Relaxed structures from a DFT study of one H2 molecule in amorphous SiO2 of low density

They can include metastable forms, forms that only their symmetry keeps from distorting, and reference structures, such as a clean host or a free molecule. Many lattices were held, and may come from another functional. Learned potentials proposed many of the starting structures, and made any amorphous part.

A cell of the film with one added H2 (2 H, 72 O and 36 Si atoms), relaxed in r2SCAN+rVV10:
110
Lattice="12.6219 -0.3229 -0.1743 -0.3247 11.9577 0.0603 -0.176 0.0617 12.094" pbc="T T T"
O 9.445 7.753 -0.01
Si 10.414 6.437 0.161
O 2.924 3.053 0.41
O 9.645 5.139 0.75
Si 9 9.177 0.654
O 4.262 0.303 0.777
O 8.847 0.612 1.033
O 4.867 4.719 1.025
O 11.655 6.879 1.08
H 11.999 3.678 1.227
H 0.105 4.026 1.241
Si 8.228 4.513 1.154
O 0.009 10.102 1.238
Si 1.382 10.943 1.18
Si 5.987 9.137 1.337
O 7.595 9.04 1.453
Si 3.592 3.89 1.614
O 10.066 9.616 1.771
O 2.699 10.209 1.843
O 8.409 3.063 1.86
O 1.45 0.315 2.048
O 5.29 7.872 2.067
O 5.393 10.468 2.069
Si 3.966 11.229 2.11
O 2.526 4.942 2.175
O 7.611 5.632 2.151
Si 8.944 1.595 2.32
Si 11.557 9.72 2.305
Si 12.322 7.021 2.533
O 1.31 7.192 2.631
O 4.041 2.875 2.79
O 10.467 1.733 2.861
O 11.952 8.442 3.187
Si 2.261 6.061 3.297
O 11.705 11.004 3.261
O 4.064 -0.01 3.471
Si 0.761 0.246 3.525
O 11.687 5.933 3.522
O 8.107 0.969 3.562
O 6.136 4.13 3.59
Si 5.034 7.524 3.636
Si 7.109 5.391 3.653
O 3.659 6.69 3.801
O 0.296 1.691 4.022
Si 5.054 3.062 4.033
Si 11.457 1.999 4.113
O 6.294 6.668 4.201
O 11.752 3.553 4.304
O 5.779 1.678 4.403
O 1.415 5.367 4.504
O 4.981 8.877 4.492
O 8.389 4.996 4.559
O 1.445 11.512 4.649
Si -0.197 5.296 4.748
Si 7.043 0.739 4.754
O 6.272 11.148 4.934
Si 2.991 11.861 4.983
O 4.277 3.576 5.356
O 10.813 1.462 5.52
Si 5.234 10.059 5.551
O 3.285 1.244 5.822
O 3.787 10.743 5.836
Si 8.426 4.592 6.117
O 12.121 5.438 6.082
O 7.539 1.213 6.238
O 9.667 3.639 6.479
O 7.087 3.769 6.513
Si 3.921 2.538 6.555
Si 10.642 2.385 6.843
O 8.453 5.991 6.913
O 5.814 9.458 6.918
Si 6.869 2.329 7.236
O 12.068 3.051 7.252
O 5.267 2.121 7.383
O 2.869 3.252 7.534
Si 12.295 4.649 7.479
O 10.056 1.598 8.131
O 1.171 5.209 8.178
Si 7.782 6.445 8.305
O 7.513 8.042 8.348
Si 6.115 8.876 8.38
O 11.178 5.201 8.484
O 6.352 5.702 8.497
Si 2.537 4.462 8.555
O 3.731 5.544 8.585
O 7.605 2.292 8.681
O 4.941 7.865 8.887
Si 5.012 6.277 9.21
Si 9.088 2.113 9.342
O 6.22 10.101 9.421
O 8.782 5.968 9.464
Si 10.125 5.097 9.69
O 9.671 3.536 9.91
O 2.347 3.839 10.031
O 9.03 1.012 10.529
O 3.198 1.41 10.548
O 4.065 11.079 10.601
O 5.175 6.021 10.811
Si 5.579 10.559 10.825
O 4.835 3.431 10.893
O 10.854 5.886 10.896
Si 3.279 2.947 10.985
Si 3.411 0.07 11.4
O 6.501 11.751 11.446
Si 8.416 0.021 11.661
Si 5.474 4.696 11.699
O 8.742 10.473 11.678
O 5.486 9.292 11.846
O 1.622 11.372 11.754
O 7.052 4.457 11.969

A cell of the film with one added H2 (2 H, 72 O and 36 Si atoms), relaxed in r2SCAN+rVV10:
110
Lattice="12.6219 -0.3229 -0.1743 -0.3247 11.9577 0.0603 -0.176 0.0617 12.094" pbc="T T T"
O 9.453 7.756 -0.016
H 11.903 0.694 0.17
Si 10.413 6.435 0.155
O 2.911 3.054 0.415
Si 9.003 9.18 0.646
O 9.637 5.137 0.734
O 4.263 0.297 0.782
O 8.839 0.612 1.033
O 4.851 4.727 1.026
O 11.656 6.864 1.079
Si 8.225 4.512 1.153
Si 1.392 10.922 1.194
Si 5.993 9.138 1.337
O 0.028 10.07 1.26
O 7.601 9.038 1.448
Si 3.577 3.896 1.617
O 10.071 9.629 1.756
O 2.715 10.195 1.85
O 8.413 3.064 1.863
O 1.461 0.294 2.062
O 5.295 7.875 2.068
O 5.406 10.471 2.073
Si 3.974 11.224 2.116
O 2.509 4.946 2.178
O 7.615 5.633 2.151
Si 8.946 1.594 2.319
Si 11.556 9.709 2.31
Si 12.312 7.013 2.536
O 1.302 7.202 2.643
O 4.033 2.883 2.792
O 10.472 1.725 2.857
O 11.916 8.424 3.195
Si 2.257 6.067 3.301
O 11.71 10.989 3.27
O 4.067 -0.016 3.477
Si 0.766 0.229 3.536
O 11.685 5.91 3.514
O 8.109 0.971 3.564
O 6.135 4.132 3.586
Si 5.035 7.526 3.636
Si 7.109 5.393 3.652
O 3.659 6.692 3.797
O 0.297 1.675 4.024
Si 5.052 3.065 4.03
Si 11.459 1.988 4.112
O 6.293 6.668 4.201
O 11.767 3.539 4.303
O 5.778 1.68 4.397
O 1.418 5.372 4.512
O 4.979 8.879 4.492
O 8.389 5 4.56
Si -0.194 5.287 4.749
O 1.449 11.499 4.663
Si 7.042 0.741 4.753
O 6.273 11.149 4.935
Si 2.995 11.857 4.99
O 4.277 3.577 5.356
O 10.81 1.456 5.519
Si 5.238 10.059 5.553
O 3.285 1.245 5.82
O 3.794 10.744 5.846
Si 8.424 4.591 6.117
O 12.115 5.432 6.081
O 7.535 1.215 6.238
O 9.663 3.634 6.474
O 7.082 3.771 6.508
Si 3.919 2.54 6.554
Si 10.637 2.381 6.841
O 8.454 5.987 6.919
O 5.821 9.452 6.917
Si 6.864 2.333 7.233
O 12.063 3.046 7.252
O 5.264 2.123 7.383
O 2.864 3.251 7.531
Si 12.289 4.645 7.478
O 10.049 1.595 8.129
O 1.165 5.205 8.179
Si 7.78 6.441 8.31
O 7.511 8.038 8.355
Si 6.114 8.873 8.381
O 11.17 5.2 8.479
O 6.348 5.698 8.497
Si 2.532 4.458 8.556
O 3.726 5.54 8.588
O 7.601 2.3 8.678
O 4.938 7.861 8.885
Si 5.008 6.273 9.211
Si 9.083 2.115 9.34
O 6.215 10.099 9.422
O 8.777 5.964 9.471
Si 10.123 5.096 9.69
O 9.671 3.534 9.91
O 2.339 3.831 10.03
O 9.017 1.013 10.524
O 3.183 1.404 10.56
O 4.062 11.079 10.602
O 5.171 6.018 10.811
Si 5.575 10.558 10.826
O 4.823 3.427 10.901
O 10.859 5.886 10.891
Si 3.266 2.943 10.991
Si 3.407 0.063 11.408
O 6.496 11.751 11.447
Si 8.411 0.022 11.659
H 11.638 0.327 11.661
Si 5.463 4.693 11.704
O 8.738 10.475 11.669
O 5.484 9.293 11.848
O 1.623 11.355 11.765
O 7.039 4.45 11.977

A cell of the film with one added H2 (2 H, 72 O and 36 Si atoms), relaxed in r2SCAN+rVV10:
110
Lattice="12.6219 -0.3229 -0.1743 -0.3247 11.9577 0.0603 -0.176 0.0617 12.094" pbc="T T T"
O 9.441 7.756 -0.008
Si 10.404 6.436 0.161
O 2.908 3.052 0.416
O 9.632 5.138 0.743
Si 8.991 9.18 0.654
O 4.253 0.302 0.781
O 8.833 0.614 1.035
O 4.847 4.724 1.029
O 11.649 6.869 1.08
Si 8.217 4.513 1.156
O 0.006 10.089 1.248
Si 1.377 10.933 1.187
Si 5.98 9.14 1.338
O 7.588 9.038 1.455
Si 3.571 3.895 1.618
O 10.057 9.626 1.768
O 8.399 3.065 1.865
O 2.696 10.206 1.851
O 1.442 0.306 2.052
O 5.277 7.877 2.066
O 5.39 10.472 2.071
Si 3.96 11.23 2.115
O 2.503 4.948 2.175
O 7.603 5.634 2.152
Si 8.935 1.596 2.322
Si 11.546 9.717 2.309
Si 12.31 7.02 2.535
O 1.299 7.203 2.641
O 4.023 2.885 2.797
O 10.46 1.731 2.861
O 11.925 8.435 3.191
Si 2.25 6.066 3.301
O 11.698 10.999 3.267
O 4.057 -0.009 3.476
Si 0.754 0.24 3.529
O 11.68 5.923 3.518
O 8.098 0.971 3.565
O 6.121 4.137 3.591
Si 5.024 7.528 3.636
Si 7.099 5.395 3.654
O 3.651 6.69 3.8
O 0.287 1.686 4.023
Si 5.042 3.068 4.035
Si 11.448 1.996 4.113
O 6.286 6.675 4.199
O 11.751 3.549 4.302
O 5.769 1.684 4.402
O 1.409 5.372 4.51
O 4.968 8.881 4.491
O 8.376 4.999 4.562
O 1.438 11.509 4.654
Si 7.032 0.742 4.755
Si -0.204 5.294 4.75
O 6.26 11.151 4.936
Si 2.983 11.863 4.988
O 4.267 3.579 5.361
O 10.803 1.462 5.52
Si 5.224 10.061 5.553
O 3.274 1.247 5.824
O 3.779 10.745 5.842
Si 8.412 4.592 6.12
O 12.109 5.437 6.083
O 7.526 1.214 6.24
O 9.653 3.638 6.477
O 7.073 3.77 6.516
Si 3.91 2.54 6.559
Si 10.629 2.385 6.843
O 8.44 5.99 6.919
O 5.805 9.455 6.917
Si 6.856 2.33 7.238
O 12.054 3.051 7.255
O 5.255 2.121 7.388
O 2.857 3.255 7.538
Si 12.281 4.65 7.48
O 10.043 1.598 8.13
O 1.156 5.21 8.183
Si 7.767 6.444 8.31
O 7.5 8.041 8.353
Si 6.103 8.877 8.381
O 11.161 5.205 8.482
O 6.335 5.703 8.5
Si 2.523 4.462 8.561
O 3.714 5.547 8.596
O 7.593 2.293 8.683
O 4.927 7.868 8.891
Si 4.998 6.279 9.217
Si 9.077 2.114 9.343
O 6.208 10.104 9.42
O 8.766 5.967 9.47
Si 10.112 5.099 9.69
O 9.661 3.537 9.909
O 2.329 3.835 10.034
O 9.021 1.014 10.531
O 3.182 1.409 10.555
O 4.054 11.08 10.603
O 5.166 6.024 10.816
Si 5.568 10.562 10.825
O 4.817 3.434 10.899
O 10.845 5.888 10.894
Si 3.261 2.947 10.991
H 2.237 8.086 11.323
Si 3.4 0.068 11.405
O 6.489 11.756 11.444
Si 8.404 0.023 11.662
Si 5.458 4.697 11.705
O 8.728 10.475 11.677
O 5.481 9.296 11.847
O 1.613 11.365 11.76
O 7.034 4.453 11.976
H 2.499 7.911 11.999

A cell of the film with one added H2 (2 H, 72 O and 36 Si atoms), relaxed in r2SCAN+rVV10:
110
Lattice="12.6219 -0.3229 -0.1743 -0.3247 11.9577 0.0603 -0.176 0.0617 12.094" pbc="T T T"
O 9.443 7.745 -0.035
H 2.956 7.794 -0.002
Si 10.405 6.424 0.127
O 2.91 3.035 0.387
Si 8.996 9.17 0.626
O 9.633 5.123 0.705
O 4.255 0.291 0.753
O 8.838 0.602 1.006
O 4.848 4.711 0.994
O 11.652 6.85 1.047
Si 8.222 4.496 1.125
O 0.017 10.066 1.229
Si 1.386 10.914 1.164
Si 5.989 9.133 1.31
O 7.596 9.027 1.434
Si 3.574 3.881 1.587
O 10.066 9.62 1.734
O 8.41 3.052 1.84
O 2.707 10.192 1.828
O 1.447 0.288 2.026
O 5.28 7.871 2.035
O 5.399 10.466 2.043
O 2.507 4.932 2.146
O 7.608 5.62 2.118
Si 3.968 11.22 2.088
Si 8.943 1.582 2.295
Si 11.552 9.698 2.285
Si 12.309 6.999 2.504
O 1.299 7.187 2.612
O 10.468 1.713 2.833
O 4.029 2.87 2.765
O 11.915 8.41 3.164
O 11.708 10.976 3.247
Si 2.253 6.053 3.27
O 4.064 -0.018 3.449
Si 0.761 0.221 3.504
O 8.106 0.958 3.539
O 11.683 5.897 3.483
O 6.127 4.126 3.556
Si 7.103 5.385 3.62
Si 5.027 7.518 3.604
O 3.654 6.681 3.766
O 0.294 1.666 3.997
Si 5.048 3.056 4.004
Si 11.456 1.977 4.087
O 6.289 6.664 4.164
O 11.762 3.529 4.278
O 5.777 1.673 4.372
O 8.381 4.99 4.529
O 1.415 5.358 4.481
O 4.971 8.871 4.462
O 1.448 11.493 4.629
Si 7.039 0.73 4.728
Si -0.197 5.276 4.721
O 6.268 11.138 4.908
Si 2.992 11.853 4.961
O 4.274 3.57 5.329
O 10.809 1.444 5.494
Si 5.231 10.049 5.524
O 3.28 1.239 5.795
O 3.789 10.738 5.817
Si 8.418 4.58 6.086
O 12.115 5.424 6.051
O 7.53 1.202 6.214
O 9.658 3.624 6.44
Si 3.914 2.535 6.529
O 7.079 3.759 6.482
Si 10.633 2.372 6.813
O 8.447 5.977 6.887
O 5.811 9.439 6.888
Si 6.86 2.321 7.209
O 12.056 3.041 7.227
O 5.259 2.115 7.358
O 2.862 3.253 7.505
Si 12.281 4.639 7.451
O 10.044 1.585 8.1
O 1.154 5.199 8.161
Si 7.767 6.43 8.275
O 7.505 8.028 8.324
O 11.155 5.196 8.445
Si 6.109 8.866 8.354
Si 2.522 4.454 8.535
O 6.331 5.694 8.453
O 3.709 5.544 8.575
O 7.597 2.286 8.654
O 4.933 7.859 8.868
Si 5.001 6.269 9.186
Si 9.081 2.103 9.313
O 8.757 5.945 9.44
O 6.215 10.096 9.389
Si 10.11 5.087 9.658
O 9.669 3.523 9.881
O 2.331 3.819 10.005
O 9.025 1.003 10.501
O 3.18 1.391 10.527
O 4.06 11.066 10.575
O 5.183 6.005 10.783
Si 5.576 10.553 10.795
O 4.817 3.416 10.866
O 10.844 5.882 10.857
Si 3.262 2.929 10.961
Si 3.403 0.051 11.378
H 2.506 7.937 11.403
O 6.493 11.75 11.413
Si 8.408 0.013 11.633
O 8.728 10.463 11.648
Si 5.462 4.677 11.673
O 1.619 11.343 11.735
O 5.497 9.288 11.818
O 7.037 4.426 11.949

A cell of the film with one added H2 (2 H, 72 O and 36 Si atoms), relaxed in r2SCAN+rVV10:
110
Lattice="12.6219 -0.3229 -0.1743 -0.3247 11.9577 0.0603 -0.176 0.0617 12.094" pbc="T T T"
O 9.466 7.769 -0.033
Si 10.434 6.453 0.141
O 2.94 3.071 0.389
Si 9.023 9.196 0.629
O 4.288 0.327 0.749
O 9.663 5.156 0.729
O 8.871 0.636 1.003
O 4.874 4.748 1.007
H 12.04 3.543 1.113
H 0.136 3.954 1.101
Si 8.243 4.537 1.135
O 11.675 6.898 1.06
Si 1.406 10.97 1.147
O 0.031 10.131 1.202
Si 6.011 9.16 1.308
O 7.618 9.062 1.428
Si 3.602 3.911 1.595
O 10.09 9.634 1.745
O 8.416 3.084 1.837
O 2.72 10.235 1.813
O 1.476 0.344 2.013
O 5.314 7.895 2.037
O 5.416 10.491 2.04
O 7.634 5.658 2.132
Si 3.989 11.252 2.083
O 2.528 4.956 2.154
Si 8.963 1.618 2.292
Si 11.582 9.75 2.272
Si 12.347 7.051 2.51
O 1.334 7.217 2.604
O 10.486 1.767 2.83
O 4.055 2.9 2.772
O 11.987 8.477 3.157
O 11.725 11.039 3.222
Si 2.281 6.084 3.272
O 4.088 0.012 3.445
Si 0.783 0.278 3.488
O 8.13 0.981 3.533
O 11.71 5.971 3.506
O 6.143 4.168 3.567
Si 7.128 5.42 3.633
Si 5.056 7.547 3.606
O 3.687 6.702 3.765
O 0.318 1.724 3.982
Si 5.073 3.089 4.011
Si 11.479 2.032 4.079
O 6.32 6.703 4.178
O 11.777 3.586 4.271
O 5.807 1.707 4.37
O 8.404 5.014 4.539
O 1.437 5.402 4.487
O 4.987 8.902 4.459
O 1.462 11.541 4.615
Si 7.064 0.758 4.724
Si -0.175 5.328 4.727
O 6.283 11.17 4.906
Si 3.009 11.883 4.954
O 4.3 3.594 5.34
O 10.839 1.491 5.486
Si 5.246 10.08 5.521
O 3.306 1.264 5.796
O 3.799 10.762 5.809
Si 8.444 4.609 6.097
O 12.139 5.463 6.062
O 7.563 1.229 6.208
Si 3.945 2.552 6.535
O 9.689 3.661 6.455
O 7.107 3.784 6.496
Si 10.667 2.408 6.814
O 8.469 6.008 6.893
O 5.829 9.473 6.885
Si 6.892 2.34 7.211
O 12.092 3.073 7.224
O 5.292 2.128 7.359
O 2.897 3.264 7.521
Si 12.319 4.67 7.455
O 10.083 1.617 8.1
O 1.198 5.228 8.147
Si 7.804 6.466 8.286
O 7.532 8.062 8.32
Si 6.133 8.896 8.348
Si 2.561 4.48 8.534
O 11.206 5.221 8.466
O 6.376 5.721 8.488
O 3.755 5.561 8.565
O 7.63 2.298 8.655
O 4.96 7.886 8.859
Si 5.032 6.299 9.192
Si 9.116 2.129 9.313
O 8.81 5.994 9.442
O 6.241 10.124 9.387
Si 10.149 5.117 9.668
O 9.691 3.556 9.88
O 2.362 3.862 10.011
O 9.066 1.029 10.501
O 3.224 1.436 10.521
O 4.093 11.106 10.571
O 5.186 6.053 10.795
Si 5.605 10.583 10.793
O 4.85 3.463 10.874
O 10.877 5.9 10.878
Si 3.296 2.972 10.964
Si 3.439 0.095 11.371
O 6.53 11.774 11.412
Si 8.445 0.04 11.632
Si 5.485 4.727 11.683
O 8.767 10.492 11.653
O 1.649 11.396 11.721
O 5.514 9.317 11.815
O 7.063 4.489 11.953

A cell of the film with one added H2 (2 H, 72 O and 36 Si atoms), relaxed in r2SCAN+rVV10:
110
Lattice="12.6219 -0.3229 -0.1743 -0.3247 11.9577 0.0603 -0.176 0.0617 12.094" pbc="T T T"
O 9.418 7.703 -0.003
Si 10.383 6.384 0.165
O 2.89 2.996 0.419
O 9.612 5.085 0.748
Si 8.97 9.127 0.659
O 4.232 0.249 0.784
O 8.812 0.561 1.039
O 4.828 4.67 1.032
O 11.627 6.817 1.083
Si 8.197 4.46 1.159
Si 1.357 10.88 1.19
Si 5.96 9.088 1.343
O -0.014 10.037 1.25
O 7.568 8.985 1.463
Si 3.552 3.84 1.621
O 10.037 9.572 1.772
O 8.378 3.012 1.869
O 2.675 10.154 1.855
O 1.422 0.254 2.055
O 5.256 7.825 2.069
O 5.369 10.42 2.076
Si 3.939 11.178 2.119
O 2.484 4.892 2.178
O 7.583 5.581 2.155
Si 8.914 1.543 2.326
Si 11.527 9.665 2.312
Si 12.29 6.967 2.538
O 1.279 7.148 2.641
O 4.004 2.83 2.801
O 10.439 1.678 2.865
O 11.908 8.383 3.194
Si 2.23 6.012 3.302
O 11.678 10.947 3.27
O 4.037 -0.06 3.48
Si 0.733 0.189 3.531
O 11.66 5.872 3.522
O 8.078 0.918 3.57
O 6.101 4.085 3.594
Si 5.003 7.475 3.639
Si 7.079 5.343 3.657
O 3.631 6.636 3.802
O 0.267 1.634 4.025
Si 5.022 3.015 4.04
Si 11.428 1.943 4.117
O 6.265 6.622 4.202
O 11.731 3.497 4.306
O 5.75 1.631 4.407
O 1.389 5.318 4.512
O 4.946 8.828 4.496
O 8.356 4.946 4.566
Si 12.398 4.919 4.579
O 1.417 11.458 4.657
Si 7.011 0.688 4.76
O 6.239 11.097 4.939
Si 2.962 11.811 4.991
O 4.247 3.527 5.365
O 10.783 1.409 5.524
Si 5.202 10.008 5.556
O 3.253 1.195 5.827
O 3.757 10.694 5.846
Si 8.392 4.539 6.123
O 12.09 5.384 6.087
O 7.506 1.159 6.246
O 9.633 3.585 6.48
O 7.053 3.715 6.518
Si 3.889 2.489 6.563
Si 10.609 2.332 6.847
O 8.418 5.936 6.922
O 5.782 9.403 6.922
Si 6.836 2.276 7.242
O 12.033 2.999 7.259
O 5.234 2.068 7.391
O 2.838 3.204 7.542
Si 12.26 4.597 7.484
O 10.022 1.545 8.134
O 1.135 5.156 8.188
Si 7.746 6.392 8.312
O 7.479 7.989 8.354
Si 6.082 8.824 8.385
O 11.139 5.153 8.485
O 6.313 5.651 8.503
Si 2.502 4.41 8.566
O 3.692 5.496 8.601
O 7.573 2.241 8.687
O 4.907 7.816 8.896
Si 4.976 6.227 9.222
Si 9.057 2.062 9.347
O 6.189 10.051 9.424
O 8.744 5.915 9.473
Si 10.09 5.047 9.693
O 9.641 3.485 9.913
O 2.31 3.781 10.039
O 9.001 0.962 10.536
O 3.163 1.354 10.556
O 4.034 11.025 10.607
O 5.145 5.971 10.821
Si 5.548 10.509 10.829
O 4.798 3.38 10.9
O 10.823 5.837 10.897
Si 3.243 2.892 10.993
H 2.294 8.147 11.254
Si 3.38 0.014 11.408
O 6.469 11.704 11.447
Si 8.383 -0.029 11.666
Si 5.438 4.644 11.708
O 8.706 10.422 11.683
O 1.593 11.312 11.763
H 2.622 7.904 11.877
O 5.463 9.244 11.851
O 7.015 4.401 11.979

A cell of the film with one added H2 (2 H, 72 O and 36 Si atoms), relaxed in r2SCAN+rVV10:
110
Lattice="12.0063 -0.0987 -0.417 -0.0958 12.1549 0.129 -0.4126 0.1279 12.502" pbc="T T T"
O 10.189 1.201 -0.203
O 7.912 2.517 -0.064
Si 7.58 4.076 -0.035
O 1.864 4.345 0.013
Si 10.799 10.118 0.096
O 11.815 11.389 0.098
O 1.614 7.01 0.268
O 11.691 8.781 0.259
O 7.884 12.048 0.296
O 8.916 4.936 0.35
O 0.762 1.857 0.488
Si 0.583 3.468 0.504
Si 1.272 8.534 0.69
O 7.24 9.529 0.702
Si 7.134 7.918 0.769
O 6.459 4.322 1.11
O 9.694 10.319 1.262
Si 8.122 10.765 1.269
O 8.524 7.339 1.392
Si 9.121 5.861 1.678
O 5.878 7.521 1.716
O 0.201 3.977 1.972
O 10.673 5.966 2.083
O 1.804 8.686 2.21
Si 6.735 4.473 2.695
O 8.225 5.149 2.845
O 7.696 11.118 2.802
Si -0.014 5.229 2.956
O 1.257 6.221 3.014
Si 5.3 7.028 3.152
O 3.717 7.229 3.233
O 5.597 5.436 3.305
Si 2.146 7.548 3.317
O 6.742 3.005 3.362
O 8.568 1.089 4.007
O 11.759 4.462 3.981
Si 8.337 11.613 4.216
O 6.037 7.86 4.349
O 9.698 10.739 4.415
Si 7.547 2.252 4.542
O 8.663 8.254 4.494
O 11.308 8.59 4.691
O 1.801 8.085 4.802
Si 9.867 9.237 5.02
Si 7.361 7.579 5.233
O 8.354 3.386 5.339
Si 11.418 5.017 5.449
O 7.406 5.963 5.375
O 6.468 1.552 5.525
O 9.887 5.479 5.528
O 7.45 11.344 5.571
Si 0.565 7.975 5.84
Si 8.455 4.872 5.932
O 0.309 6.414 6.176
Si 6.52 0.133 6.301
O 4.989 11.552 6.303
O 11.631 3.811 6.476
O 9.767 9.321 6.639
O 7.395 8.192 6.752
O 3.311 9.58 7.107
O 2.548 12.118 7.206
O 0.914 8.667 7.262
Si 3.815 11.098 7.293
O 8.23 4.741 7.534
Si 8.804 8.42 7.566
O 1.345 2.191 7.839
O 6.926 0.459 7.853
O 10.785 1.661 7.866
O 9.512 6.986 7.857
Si -0.082 2.918 8.1
Si 2.261 8.858 8.126
Si 1.839 0.714 8.269
Si 8.752 5.789 8.647
O 2.868 7.449 8.654
Si 11.107 0.365 8.808
O 4.432 11.146 8.788
O 0.41 12.013 8.79
O 9.793 11.47 8.922
O 8.621 9.104 8.988
Si 6.948 0.362 9.483
O 2.886 0.876 9.511
O -0.027 3.755 9.472
O 7.602 6.508 9.5
O 2.015 9.764 9.475
O 9.725 4.987 9.623
H 11.336 8.277 9.693
O 5.054 6.526 9.799
Si 8.856 10.458 9.791
H -0.386 9.017 9.856
O 7.354 11.025 9.987
Si 4.04 12.084 10.05
Si 11.179 4.571 10.107
Si 3.592 7.105 10.067
O 5.517 0.723 10.189
O 11.417 0.869 10.31
O 8.021 1.297 10.286
Si 6.438 6.316 10.587
O 0.105 5.97 10.776
O 2.753 6.01 10.895
O 3.673 8.453 10.979
Si 2.698 9.748 10.974
O 6.551 4.779 11.096
O 9.565 10.184 11.204
O 3.554 11.1 11.237
O 10.991 3.804 11.518
Si 1.404 5.91 11.751
O 6.536 7.384 11.802
Si 11.277 0.864 11.913
Si 8.212 1.311 11.916
O 1.598 9.648 12.144

A cell of the film with one added H2 (2 H, 72 O and 36 Si atoms), relaxed in r2SCAN+rVV10:
110
Lattice="12.0063 -0.0987 -0.417 -0.0958 12.1549 0.129 -0.4126 0.1279 12.502" pbc="T T T"
O 10.19 1.191 -0.221
O 7.917 2.513 -0.082
Si 7.58 4.071 -0.045
O 1.865 4.34 0.004
Si 10.809 10.111 0.093
O 11.82 11.385 0.108
O 8.914 4.933 0.345
O 1.63 7.003 0.283
O 11.696 8.771 0.27
O 7.883 12.043 0.281
O 0.76 1.856 0.489
Si 0.582 3.466 0.497
Si 1.277 8.525 0.704
O 7.233 9.524 0.692
Si 7.125 7.913 0.765
O 6.459 4.308 1.103
O 9.688 10.311 1.244
Si 8.118 10.761 1.254
O 8.513 7.333 1.391
Si 9.116 5.856 1.674
O 5.869 7.519 1.713
O 0.199 3.98 1.963
O 10.667 5.966 2.079
O 1.807 8.682 2.223
Si 6.733 4.462 2.689
O 8.223 5.139 2.841
O 7.693 11.117 2.786
Si -0.02 5.226 2.951
O 1.249 6.219 3.022
Si 5.297 7.019 3.15
O 3.714 7.216 3.239
O 5.597 5.428 3.297
Si 2.145 7.541 3.328
O 6.736 2.995 3.359
O 8.562 1.08 4.005
O 11.746 4.449 3.971
Si 8.333 11.604 4.203
O 6.034 7.853 4.347
O 9.694 10.728 4.397
Si 7.537 2.239 4.541
O 8.659 8.243 4.486
O 11.306 8.579 4.674
O 1.803 8.076 4.814
Si 9.865 9.228 5.005
Si 7.359 7.572 5.231
O 8.334 3.375 5.346
Si 11.406 5.005 5.438
O 7.397 5.956 5.379
O 6.458 1.529 5.518
O 9.875 5.464 5.519
O 7.444 11.325 5.555
Si 0.554 7.963 5.837
Si 8.444 4.862 5.934
O 0.297 6.401 6.163
Si 6.514 0.108 6.291
O 4.984 11.525 6.297
O 11.625 3.802 6.466
O 9.77 9.315 6.623
O 7.399 8.191 6.749
O 3.268 9.587 7.104
O 2.555 12.14 7.196
O 0.885 8.647 7.268
Si 3.8 11.094 7.286
H 4.768 2.705 7.421
O 8.226 4.735 7.537
Si 8.814 8.414 7.555
O 6.927 0.425 7.843
O 9.515 6.976 7.844
O 10.791 1.672 7.879
O 1.353 2.209 7.85
H 4.525 2.781 8.122
Si -0.079 2.93 8.104
Si 2.232 8.852 8.128
Si 1.847 0.728 8.264
Si 8.749 5.789 8.644
O 2.863 7.448 8.645
Si 11.119 0.367 8.804
O 4.415 11.128 8.783
O 0.418 12.022 8.772
O 9.801 11.477 8.912
O 8.659 9.097 8.98
Si 6.952 0.339 9.474
O 2.889 0.875 9.512
O -0.025 3.786 9.463
O 7.597 6.514 9.492
O 1.973 9.74 9.486
O 9.718 4.994 9.629
O 5.049 6.523 9.792
Si 8.879 10.454 9.782
O 7.373 11.008 9.985
Si 4.036 12.07 10.045
Si 11.177 4.588 10.108
Si 3.586 7.102 10.058
O 5.521 0.693 10.184
O 11.438 0.854 10.31
O 8.019 1.287 10.269
Si 6.434 6.315 10.579
O 0.096 5.988 10.79
O 2.746 6.007 10.886
O 3.665 8.449 10.971
Si 2.682 9.739 10.973
O 6.551 4.777 11.088
O 9.606 10.172 11.184
O 3.539 11.091 11.231
O 10.992 3.802 11.509
Si 1.404 5.911 11.753
O 6.528 7.379 11.798
Si 11.283 0.857 11.912
Si 8.213 1.305 11.899
O 1.595 9.64 12.154
